Relaxed structures: P-3m1 MgCl2(0001) on R-3c TeO3(0001)

7 cells of MgCl2(0001) on 4 of TeO3(0001), with [41-50] along [11-20]; the film is strained by +2.1% and +2.1% in the plane and −1.2% along its normal. The learned potential PET-MAD placed the film on the substrate, for up to three pairs of terminations. DFT then relaxed up to 6 Å on each side of the interface, with the rest of the substrate held and the rest of the film rigid, and the same atoms of each slab alone.

The interface (56 Cl, 28 Mg, 108 O and 36 Te atoms), relaxed in r2SCAN+rVV10:
228
Lattice="-4.883 8.4577 0 -4.883 -8.4577 0 0 0 56" pbc="T T F"
O -5.442 -2.263 6.502
O -3 1.966 6.502
O -4.532 -7.328 6.873
O -2.09 -3.1 6.873
O -3.167 -3.913 7.07
O -0.726 0.316 7.07
Te -7.468 1.417 8.036
Te -5.026 5.646 8.036
Te -4.752 -2.859 8.052
Te -2.31 1.37 8.052
O -5.571 -4.357 8.907
O -3.13 -0.128 8.907
O -8.053 -0.121 8.982
O -5.611 4.107 8.982
O -5.717 -1.55 9.123
O -5.755 1.49 9.061
O -3.275 2.679 9.123
O -3.314 5.719 9.061
O -5.696 -6.952 9.236
O -3.31 -5.697 9.167
O -3.254 -2.723 9.236
O -0.869 -1.468 9.167
Te -7.309 -1.466 10.216
Te -4.868 2.763 10.216
Te -4.872 -5.608 10.311
Te -2.43 -1.379 10.311
O -4.137 -7.037 11.349
O -6.47 -5.543 11.33
O -4.028 -4.254 11.334
O -6.589 -2.865 11.309
O -1.696 -2.809 11.349
O -8.908 -1.317 11.302
O -4.029 -1.314 11.33
O -6.467 -0.102 11.296
O -1.586 -0.026 11.334
O -4.148 1.364 11.309
O -6.467 2.912 11.302
O -4.025 4.127 11.296
Te -9.749 0 12.453
Te -4.9 -0.001 12.451
Te -7.307 4.229 12.453
Te -2.459 4.228 12.451
O -5.761 -4.119 13.538
O -3.319 -2.929 13.538
O -5.57 -1.41 13.538
O -8.202 0.11 13.538
O -3.319 0.11 13.538
O -5.761 1.299 13.538
O -0.877 1.299 13.538
O -8.011 2.819 13.538
O -3.128 2.819 13.538
O -5.761 4.339 13.538
O -3.319 5.528 13.538
O -5.57 7.048 13.538
Te -4.883 -2.819 14.625
Te -7.325 1.41 14.625
Te -2.442 1.41 14.625
Te -4.883 5.639 14.625
O -4.006 -6.938 15.712
O -4.197 -4.229 15.712
O -6.447 -2.709 15.712
O -1.564 -2.709 15.712
O -4.005 -1.52 15.712
O -6.638 0 15.712
O -1.755 0 15.712
O -4.005 1.52 15.712
O -6.447 2.709 15.712
O -1.564 2.709 15.712
O -4.197 4.229 15.712
O -4.006 6.938 15.712
Te -4.883 -5.638 16.799
Te -7.325 -1.41 16.799
Te -2.442 -1.41 16.799
Te -4.883 2.819 16.799
O -5.57 -7.048 17.885
O -3.319 -5.528 17.885
O -5.761 -4.339 17.885
O -8.011 -2.819 17.885
O -3.128 -2.819 17.885
O -5.761 -1.299 17.885
O -0.878 -1.299 17.885
O -8.202 -0.11 17.885
O -3.319 -0.11 17.885
O -5.57 1.41 17.885
O -3.319 2.93 17.885
O -5.761 4.119 17.885
Te -2.442 -4.229 18.972
Te -4.883 0 18.972
Te 0 0 18.972
Te -2.442 4.229 18.972
O -4.005 -4.119 20.059
O -6.447 -2.929 20.059
O -4.197 -1.41 20.059
O -6.447 0.11 20.059
O -1.564 0.11 20.059
O -8.889 1.299 20.059
O -4.005 1.299 20.059
O -6.638 2.819 20.059
O -1.755 2.819 20.059
O -4.005 4.339 20.059
O -6.447 5.528 20.059
O -4.197 7.048 20.059
Te -4.874 -2.817 21.137
Te -2.436 1.409 21.136
Te -7.334 1.417 21.177
Te -4.888 5.625 21.183
O -5.605 -4.204 22.203
O -5.703 -1.476 22.234
O -3.152 0.002 22.202
O -0.862 1.461 22.239
O -3.297 2.726 22.203
O -3.371 -5.744 22.298
O -3.309 -2.753 22.258
O -8.181 -2.726 22.255
O -0.906 -1.507 22.282
O -8.02 -0.013 22.267
O -5.769 1.514 22.26
O -5.537 4.216 22.322
Te -5.003 -5.61 23.335
Te -7.256 -1.433 23.328
Te -2.517 -1.377 23.333
Te -4.789 2.74 23.393
O -6.533 -5.504 24.347
O -6.556 -2.825 24.4
O -8.927 -1.402 24.359
O -4.179 1.238 24.351
O -6.476 2.829 24.435
O -4.098 -4.297 24.51
O -1.677 -2.726 24.538
O -3.952 -1.316 24.514
O -6.615 -0.111 24.539
O -4.154 -6.93 24.572
O -1.623 -0.082 24.557
O -4.078 3.985 24.637
Te -9.7 -0.034 25.347
Te -7.31 4.218 25.337
Te -7.348 -4.021 25.738
Te -5.056 0.007 25.721
O -3.498 5.593 26.633
O -5.474 1.423 26.729
O -5.117 -1.459 26.754
O -6.235 -4.853 26.858
O -9.684 0.011 27.107
O -7.311 4.221 27.096
Cl -5.11 -6.832 29.532
Cl -4.413 -3.235 29.5
Cl -7.214 -0.795 29.485
Cl -3.691 0.412 29.498
Cl -6.499 2.808 29.547
Cl -3.039 4.013 29.544
Cl -5.819 6.441 29.496
Mg -5.111 -1.211 30.804
Mg -3.719 6.043 30.831
Mg -5.813 -4.821 30.861
Mg -2.327 -3.627 30.86
Mg -1.622 -0.004 30.863
Mg -7.897 1.201 30.868
Mg -4.409 2.416 30.885
Cl -3.72 -5.236 32.211
Cl -6.505 -2.803 32.184
Cl -3.027 -1.609 32.188
Cl -9.295 -0.412 32.197
Cl -5.797 0.785 32.196
Cl -2.314 2.008 32.216
Cl -5.117 4.446 32.211
Cl -5.11 -6.845 35.273
Cl -4.412 -3.22 35.273
Cl -7.202 -0.804 35.273
Cl -3.715 0.405 35.273
Cl -6.505 2.821 35.273
Cl -3.017 4.029 35.273
Cl -5.807 6.446 35.273
Mg -5.808 -4.831 36.61
Mg -2.32 -3.623 36.61
Mg -5.11 -1.206 36.61
Mg -1.622 0.002 36.61
Mg -7.9 1.21 36.61
Mg -4.412 2.418 36.61
Mg -3.715 6.043 36.61
Cl -3.715 -5.235 37.948
Cl -6.506 -2.818 37.948
Cl -3.018 -1.61 37.948
Cl -9.296 -0.402 37.948
Cl -5.808 0.806 37.948
Cl -2.32 2.015 37.948
Cl -5.11 4.431 37.948
Cl -5.11 -6.845 41.047
Cl -4.412 -3.22 41.047
Cl -7.202 -0.804 41.047
Cl -3.715 0.405 41.047
Cl -6.505 2.821 41.047
Cl -3.017 4.029 41.047
Cl -5.807 6.446 41.047
Mg -5.808 -4.831 42.384
Mg -2.32 -3.623 42.384
Mg -5.11 -1.206 42.384
Mg -1.622 0.002 42.384
Mg -7.9 1.21 42.384
Mg -4.412 2.418 42.384
Mg -3.715 6.043 42.384
Cl -3.715 -5.235 43.722
Cl -6.506 -2.818 43.722
Cl -3.018 -1.61 43.722
Cl -9.296 -0.402 43.722
Cl -5.808 0.806 43.722
Cl -2.32 2.015 43.722
Cl -5.11 4.431 43.722
Cl -5.108 -6.85 46.807
Cl -4.41 -3.225 46.807
Cl -7.2 -0.808 46.807
Cl -3.713 0.4 46.807
Cl -6.503 2.816 46.807
Cl -3.015 4.024 46.807
Cl -5.805 6.441 46.807
Mg -5.806 -4.837 48.143
Mg -2.318 -3.629 48.143
Mg -5.109 -1.213 48.143
Mg -1.621 -0.004 48.143
Mg -7.899 1.204 48.143
Mg -4.411 2.412 48.143
Mg -3.714 6.037 48.143
Cl -3.714 -5.238 49.492
Cl -6.504 -2.821 49.492
Cl -3.016 -1.613 49.492
Cl -9.294 -0.405 49.492
Cl -5.806 0.804 49.492
Cl -2.318 2.012 49.492
Cl -5.109 4.428 49.492

The strained slab of P-3m1 MgCl2(0001) alone (56 Cl and 28 Mg atoms), relaxed in r2SCAN+rVV10:
84
Lattice="-4.883 8.4577 0 -4.883 -8.4577 0 0 0 33.6" pbc="T T F"
Cl -5.106 -6.838 6.811
Cl -4.409 -3.213 6.811
Cl -7.199 -0.796 6.812
Cl -3.711 0.412 6.811
Cl -6.502 2.829 6.812
Cl -3.014 4.036 6.811
Cl -5.804 6.453 6.811
Mg -5.804 -4.822 8.159
Mg -2.316 -3.614 8.159
Mg -5.106 -1.198 8.159
Mg -1.619 0.011 8.16
Mg -7.897 1.219 8.16
Mg -4.41 2.427 8.16
Mg -3.712 6.052 8.159
Cl -3.71 -5.226 9.496
Cl -6.5 -2.811 9.495
Cl -3.011 -1.602 9.496
Cl -9.291 -0.393 9.496
Cl -5.803 0.815 9.495
Cl -2.316 2.023 9.495
Cl -5.106 4.439 9.496
Cl -5.105 -6.837 12.569
Cl -4.407 -3.213 12.569
Cl -7.198 -0.796 12.569
Cl -3.71 0.412 12.569
Cl -6.5 2.828 12.569
Cl -3.012 4.037 12.569
Cl -5.803 6.453 12.569
Mg -5.803 -4.824 13.907
Mg -2.315 -3.615 13.907
Mg -5.105 -1.199 13.907
Mg -1.618 0.009 13.907
Mg -7.896 1.217 13.907
Mg -4.408 2.426 13.907
Mg -3.71 6.05 13.907
Cl -3.711 -5.228 15.245
Cl -6.501 -2.811 15.245
Cl -3.013 -1.603 15.245
Cl -9.291 -0.395 15.245
Cl -5.803 0.814 15.245
Cl -2.315 2.022 15.245
Cl -5.106 4.438 15.245
Cl -5.105 -6.837 18.343
Cl -4.407 -3.213 18.343
Cl -7.198 -0.796 18.343
Cl -3.71 0.412 18.343
Cl -6.5 2.828 18.343
Cl -3.012 4.037 18.343
Cl -5.803 6.453 18.343
Mg -5.803 -4.824 19.68
Mg -2.315 -3.615 19.68
Mg -5.105 -1.199 19.68
Mg -1.618 0.009 19.68
Mg -7.896 1.217 19.68
Mg -4.408 2.426 19.68
Mg -3.71 6.05 19.68
Cl -3.711 -5.228 21.018
Cl -6.501 -2.811 21.018
Cl -3.013 -1.603 21.018
Cl -9.291 -0.395 21.018
Cl -5.803 0.814 21.018
Cl -2.315 2.022 21.018
Cl -5.106 4.438 21.018
Cl -5.103 -6.842 24.103
Cl -4.405 -3.218 24.103
Cl -7.196 -0.801 24.103
Cl -3.708 0.407 24.103
Cl -6.498 2.824 24.103
Cl -3.01 4.032 24.103
Cl -5.801 6.448 24.103
Mg -5.802 -4.83 25.439
Mg -2.314 -3.622 25.439
Mg -5.104 -1.205 25.439
Mg -1.616 0.003 25.439
Mg -7.894 1.211 25.439
Mg -4.407 2.419 25.439
Mg -3.709 6.044 25.439
Cl -3.709 -5.23 26.789
Cl -6.499 -2.814 26.789
Cl -3.011 -1.606 26.789
Cl -9.29 -0.397 26.789
Cl -5.802 0.811 26.789
Cl -2.314 2.019 26.789
Cl -5.104 4.436 26.789
